Relaxed point defects in Co3Ga4Ni4Zn (P4/mmm)

Each is one defect in a periodic cell, named by the atoms that it adds and removes. Nearby atoms may have rearranged, and its site needn't be the most stable one. Unless it was free, the lattice is the bulk crystal's, which may come from another functional.

One Co vacancy (Co23Ga32Ni32Zn8, net moment 39.2 μB), relaxed in r2SCAN:
95
Lattice="8.1065 0 0 8.1065 8.1065 0 16.2131 16.2131 17.1552" pbc="T T T"
Co 4.053 0.006 0.006
Co 6.112 2.027 0.046
Co 10.101 2.027 0.046
Co 4.053 4.047 0.006
Co 8.107 4.02 0.048
Co 6.085 6.08 0.006
Co 10.128 6.08 0.006
Co 16.213 8.14 0.048
Co 6.057 4.076 1.343
Co 10.156 4.076 1.343
Co 10.156 8.083 1.343
Co 14.164 8.083 1.343
Co 4.053 2.027 1.363
Co 8.107 6.08 1.361
Co 12.16 6.08 1.356
Ga 14.267 10.133 2.725
Ga 18.159 10.133 2.725
Ga 8.107 3.986 2.753
Ga 4.053 4.054 2.846
Ga 6.079 6.08 2.824
Ga 10.134 6.08 2.824
Ga 12.16 8.106 2.846
Ga 16.213 8.174 2.753
Ni 6.118 4.015 4.207
Ni 10.095 4.015 4.207
Ni 8.107 6.08 4.205
Ni 12.16 6.08 4.246
Ni 10.095 8.145 4.207
Ni 14.225 8.145 4.207
Ni 12.16 10.133 4.201
Ni 16.213 10.133 4.288
Ga 6.087 6.08 5.68
Ga 10.126 6.08 5.68
Zn 8.107 8.089 5.704
Zn 12.16 8.115 5.678
Ga 10.152 10.133 5.698
Ga 14.168 10.133 5.698
Zn 12.16 12.151 5.678
Zn 16.213 12.178 5.704
Ni 10.135 8.106 7.144
Ni 14.184 8.106 7.144
Ni 16.213 10.133 7.142
Ni 14.184 12.161 7.144
Ni 18.242 12.161 7.144
Ni 20.266 14.186 7.126
Ni 12.16 10.133 7.158
Ni 16.213 14.186 7.16
Ga 14.188 10.133 8.581
Ga 18.239 10.133 8.581
Ga 16.213 12.159 8.582
Ga 20.266 12.164 8.577
Ga 18.244 14.186 8.577
Ga 22.289 14.186 8.577
Ga 20.266 16.209 8.577
Ga 24.32 16.214 8.582
Ni 12.16 10.133 10.011
Ni 16.213 10.133 10.006
Ni 14.183 12.163 10.014
Ni 18.243 12.163 10.014
Ni 16.213 14.186 10.011
Ni 20.266 14.186 10.014
Ni 18.243 16.21 10.014
Ni 22.29 16.21 10.014
Zn 12.16 12.159 11.471
Zn 16.213 12.16 11.465
Ga 14.187 14.186 11.471
Ga 18.239 14.186 11.471
Zn 16.213 16.213 11.465
Zn 20.266 16.214 11.471
Ga 18.24 18.24 11.467
Ga 22.293 18.24 11.467
Ni 16.213 14.186 12.941
Ni 20.266 14.186 12.941
Ni 18.237 16.216 12.943
Ni 22.296 16.216 12.943
Ni 20.266 18.24 12.942
Ni 24.32 18.24 12.934
Ni 22.296 20.264 12.943
Ni 26.344 20.264 12.943
Ga 14.188 14.186 14.373
Ga 18.238 14.186 14.373
Ga 20.266 16.214 14.351
Ga 24.32 16.215 14.353
Ga 22.295 18.24 14.376
Ga 26.344 18.24 14.376
Ga 20.266 20.266 14.351
Ga 24.32 20.265 14.353
Co 18.23 16.222 15.845
Co 22.303 16.222 15.845
Co 22.303 20.257 15.845
Co 26.336 20.257 15.845
Co 28.373 22.293 15.837
Co 20.266 18.24 15.851
Co 24.32 18.24 15.892
Co 24.32 22.293 15.853
